Relaxed surfaces of LaNiGa (Pnma)

Miller indices refer to the conventional cell with roughly a = 7.6 Å, b = 4.6 Å, c = 6.8 Å. A slab's termination, or an adsorbate's site, needn't be the most stable one. Unless it was free, the lattice is the bulk crystal's, which may come from another functional.

A (101) slab (12 Ga, 12 La and 12 Ni atoms), relaxed in r2SCAN:
36
Lattice="4.6241 0 0 0 10.1111 0 0 0 29.2938" pbc="T T F"
La 3.468 0.454 7.921
La 1.156 5.174 8.094
Ga 3.468 7.396 8.331
Ni 1.156 2.179 8.83
Ga 3.468 3.249 9.149
Ni 1.156 7.912 9.258
Ni 3.468 5.58 9.917
Ga 1.156 0.108 10.009
Ni 3.468 1.237 10.64
Ga 1.156 6.238 11.007
La 3.468 8.432 11.244
La 1.156 2.986 11.384
La 3.468 4.989 12.839
Ga 3.468 1.658 13.138
La 1.156 9.623 13.248
Ni 1.156 6.724 13.45
Ni 1.156 2.314 14.293
Ga 3.468 7.71 14.366
Ga 1.156 4.713 14.928
Ni 3.468 10.109 15
Ni 3.468 5.698 15.844
La 3.468 2.799 16.045
Ga 1.156 0.654 16.155
La 1.156 7.434 16.454
La 3.468 9.437 17.91
La 1.156 3.991 18.05
Ga 3.468 6.185 18.287
Ni 1.156 1.075 18.653
Ga 3.468 2.204 19.285
Ni 1.156 6.843 19.377
Ni 3.468 4.51 20.036
Ga 1.156 9.174 20.145
Ni 3.468 0.133 20.464
Ga 1.156 5.027 20.963
La 3.468 7.249 21.2
La 1.156 1.858 21.373

A (010) slab (12 Ga, 12 La and 12 Ni atoms), relaxed in r2SCAN:
36
Lattice="6.7505 0 0 0 7.5277 0 0 0 27.2002" pbc="T T F"
La 4.544 3.26 7.648
La 5.582 7.023 7.648
Ga 0.873 2.312 7.76
Ga 2.502 6.076 7.76
Ni 2.833 0.92 8.143
Ni 0.542 4.684 8.143
Ni 6.17 2.677 9.951
Ni 3.955 6.44 9.951
Ga 4.192 1.312 10.1
Ga 5.933 5.075 10.1
La 1.188 0.247 10.156
La 2.188 4.011 10.156
La 4.583 3.469 12.413
La 5.542 7.233 12.413
Ni 2.839 1.121 12.482
Ga 0.755 2.417 12.462
Ni 0.536 4.885 12.482
Ga 2.62 6.181 12.462
Ga 4.131 1.347 14.738
Ni 6.214 2.643 14.718
Ga 5.995 5.111 14.738
Ni 3.912 6.407 14.718
La 1.208 0.295 14.788
La 2.167 4.059 14.788
La 4.563 3.517 17.045
La 5.563 7.281 17.045
Ga 0.817 2.452 17.1
Ga 2.558 6.216 17.1
Ni 2.795 1.087 17.249
Ni 0.58 4.851 17.249
Ni 6.208 2.844 19.057
Ni 3.917 6.607 19.057
Ga 4.248 1.452 19.441
Ga 5.877 5.216 19.441
La 1.169 0.504 19.552
La 2.207 4.268 19.552

A (211) slab (16 Ga, 16 La and 16 Ni atoms), relaxed in r2SCAN:
48
Lattice="8.1824 0 0 -2.9559 10.7182 0 0 0 25.6579" pbc="T T F"
Ga 5.306 6.728 8.238
La -0.991 9.394 8.323
La 4.993 3.617 8.469
Ni 6.382 1.558 8.58
La 0.566 4.205 8.664
Ga 4.208 0.67 8.917
Ga 1.257 7.243 8.882
Ni 3.162 5.856 8.965
La 3.56 9.388 9.02
Ni 2.403 2.175 9.396
Ga 0.282 1.143 9.606
Ni -1.023 6.807 9.668
Ni 0.996 9.154 10.37
Ga 2.891 4.067 10.743
Ga 6.856 4.747 11.246
La 4.403 6.733 11.225
Ni 0.551 3.075 11.257
Ga -1.289 8.567 11.341
La 6.036 1.756 11.524
La 2.634 0.889 11.648
Ni 5.104 10.166 11.571
La 1.078 6.577 11.941
Ga 2.768 9.378 12.144
Ni 4.666 4.202 12.455
Ni -1.711 6.228 13.202
Ga 0.188 1.052 13.514
La 1.878 3.852 13.717
La 0.322 9.54 14.009
Ni 6.034 0.263 14.087
La 5.102 8.674 14.134
Ga 4.244 1.863 14.317
La 6.736 3.697 14.433
Ga 4.282 5.682 14.412
Ni 2.405 7.354 14.4
Ga 0.065 6.363 14.915
Ni 1.96 1.276 15.288
Ni 3.979 3.622 15.99
Ga 2.674 9.286 16.052
Ni 0.553 8.254 16.262
La 7.578 1.041 16.638
Ni -0.206 4.573 16.693
Ga -1.252 9.76 16.741
Ga 1.699 3.186 16.776
La 2.39 6.224 16.994
Ni 4.756 8.872 17.078
La 6.145 6.812 17.189
La 3.947 1.036 17.335
Ga 5.832 3.701 17.42

A (201) slab (16 Ga, 16 La and 16 Ni atoms), relaxed in r2SCAN:
48
Lattice="4.6241 0 0 0 15.4577 0 0 0 28.5605" pbc="T T F"
Ga 3.468 14.929 7.849
La 1.156 12.729 8.414
Ga 1.156 2.459 8.512
Ni 1.156 0.028 8.75
La 1.156 5.436 8.871
Ni 3.468 3.713 9.169
La 3.468 8.409 9.647
Ni 3.468 13.818 10.026
Ni 1.156 10.209 10.057
Ga 3.468 11.383 10.103
La 3.468 1.348 10.269
Ga 1.156 14.687 10.95
Ga 3.468 5.285 11.025
La 1.156 3.203 11.819
Ga 1.156 8.549 11.786
Ni 1.156 6.134 11.874
Ni 3.468 9.849 12.104
La 1.156 11.724 12.285
La 3.468 14.083 13.013
Ni 1.156 0.473 13.106
Ni 3.468 4.246 13.325
Ga 3.468 1.754 13.463
La 3.468 7.22 13.496
Ga 1.156 5.222 14.2
Ga 3.468 11.03 14.361
La 1.156 9.032 15.064
Ga 1.156 14.498 15.098
Ni 1.156 12.006 15.236
Ni 3.468 0.321 15.455
La 1.156 2.169 15.547
La 3.468 4.528 16.275
Ni 1.156 6.403 16.456
Ni 3.468 10.118 16.687
La 3.468 13.049 16.741
Ga 3.468 7.703 16.774
Ga 1.156 10.967 17.536
Ga 3.468 1.565 17.611
La 1.156 14.904 18.292
Ni 1.156 2.434 18.535
Ga 1.156 4.869 18.457
Ni 3.468 6.043 18.503
La 1.156 7.843 18.914
Ni 1.156 12.539 19.392
La 3.468 10.816 19.69
Ni 3.468 0.767 19.81
Ga 3.468 13.793 20.049
La 3.468 3.523 20.147
Ga 1.156 1.323 20.711
